Relaxed structures: P2/c InNbO4(010) on Cmc21 Si2N2O(110)

1 cell of InNbO4(010) on 1 of Si2N2O(110), with [100] along [001]; the film is strained by +1.8% and −0.4% in the plane and −0.5% along its normal. The learned potential PET-MAD placed the film on the substrate, for up to three pairs of terminations. DFT then relaxed up to 6 Å on each side of the interface, with the rest of the substrate held and the rest of the film rigid, and the same atoms of each slab alone.

The interface (8 In, 16 N, 8 Nb, 40 O and 16 Si atoms), relaxed in r2SCAN+rVV10:
88
Lattice="4.8488 0 0 0 5.2174 0 0 0 53.76" pbc="T T F"
N 0.728 2.259 6.712
Si 2.231 2.621 7.128
O 2.815 4.103 7.238
N 3.181 1.462 7.87
Si 0.028 1.683 8.112
Si 2.426 0.007 8.391
N 0.745 0.19 8.679
O 0.22 2.77 9.346
Si 4.846 4.314 9.797
N 3.168 4.71 9.855
N 0.747 4.506 11.335
Si 2.42 4.879 11.399
O 2.679 1.174 11.929
N 3.174 3.775 12.49
Si 4.848 4.005 12.806
Si 2.423 2.328 13.044
N 0.749 2.558 13.36
O 0.255 5.16 13.92
Si 4.848 1.455 14.456
N 3.174 1.84 14.521
N 0.749 1.605 15.997
Si 2.423 1.991 16.063
O 2.679 3.503 16.598
N 3.174 0.887 17.158
Si 4.848 1.118 17.474
Si 2.423 4.658 17.712
N 0.749 4.888 18.028
O 0.255 2.272 18.589
Si 0 3.783 19.124
N 3.178 4.186 19.194
N 0.76 3.909 20.66
Si 2.427 4.322 20.741
O 2.65 0.609 21.316
N 3.187 3.208 21.814
Si 0.002 3.443 22.137
Si 2.45 1.776 22.439
N 0.785 2.053 22.8
O 0.259 4.638 23.194
Si 4.814 0.895 23.778
N 3.205 1.367 23.909
O 0.656 0.757 25.299
O 3.362 4.033 25.579
In 2.349 2.139 25.689
Nb 4.594 4.767 26.65
O 0.907 3.2 26.904
O 3.579 1.229 27.143
O 0.951 0.602 28.174
O 3.723 3.872 28.278
Nb 4.752 2.195 28.632
In 2.308 4.87 29.476
O 3.529 1.442 29.846
O 1.179 3.023 29.767
O 1.151 0.446 31.178
O 3.491 4.07 31.175
In 2.321 2.258 31.521
Nb 4.744 4.866 32.339
O 3.706 1.283 32.776
O 0.936 3.235 32.774
O 0.936 0.626 33.958
O 3.704 3.89 33.957
Nb 4.744 2.258 34.394
In 2.319 4.867 35.213
O 3.491 1.461 35.557
O 1.152 3.054 35.556
O 1.151 0.446 36.934
O 3.491 4.07 36.931
In 2.321 2.258 37.276
Nb 4.744 4.866 38.094
O 3.706 1.283 38.532
O 0.936 3.235 38.53
O 0.936 0.626 39.714
O 3.704 3.89 39.713
Nb 4.744 2.258 40.15
In 2.319 4.867 40.969
O 3.491 1.461 41.313
O 1.152 3.054 41.312
O 1.155 0.449 42.667
O 3.487 4.066 42.664
In 2.321 2.258 43.044
Nb 4.745 4.865 43.803
O 3.694 1.25 44.285
O 0.948 3.27 44.283
O 0.95 0.688 45.435
O 3.685 3.827 45.432
Nb 4.736 2.253 45.989
In 2.315 4.86 46.51
O 3.574 1.255 47.062
O 1.051 3.254 47.06

The strained slab of P2/c InNbO4(010) alone (8 In, 8 Nb and 32 O atoms), relaxed in r2SCAN+rVV10:
48
Lattice="4.8488 0 0 0 5.2174 0 0 0 35.84" pbc="T T F"
O 1.072 0.646 7.104
O 3.598 3.876 7.104
In 2.336 2.261 7.643
Nb 4.76 4.87 8.18
O 3.695 1.221 8.739
O 0.978 3.303 8.738
O 0.965 0.664 9.876
O 3.711 3.862 9.876
Nb 4.763 2.263 10.353
In 2.338 4.872 11.122
O 3.508 1.462 11.498
O 1.169 3.064 11.498
O 1.17 0.451 12.853
O 3.51 4.075 12.85
In 2.34 2.263 13.196
Nb 4.763 4.871 14.014
O 0.955 3.24 14.449
O 3.724 1.288 14.452
O 0.954 0.632 15.633
O 3.722 3.895 15.632
Nb 4.762 2.263 16.07
In 2.338 4.872 16.889
O 3.509 1.466 17.232
O 1.171 3.059 17.232
O 1.17 0.451 18.609
O 3.51 4.075 18.606
In 2.34 2.263 18.952
Nb 4.763 4.871 19.77
O 3.724 1.288 20.207
O 0.955 3.24 20.205
O 0.954 0.632 21.389
O 3.722 3.895 21.388
Nb 4.762 2.263 21.825
In 2.338 4.872 22.645
O 3.509 1.466 22.988
O 1.171 3.059 22.988
O 1.174 0.454 24.342
O 3.506 4.071 24.339
In 2.339 2.263 24.719
Nb 4.763 4.87 25.478
O 3.712 1.255 25.96
O 0.967 3.275 25.959
O 0.968 0.693 27.111
O 3.704 3.832 27.107
Nb 4.754 2.258 27.665
In 2.333 4.865 28.185
O 3.593 1.26 28.737
O 1.07 3.259 28.735
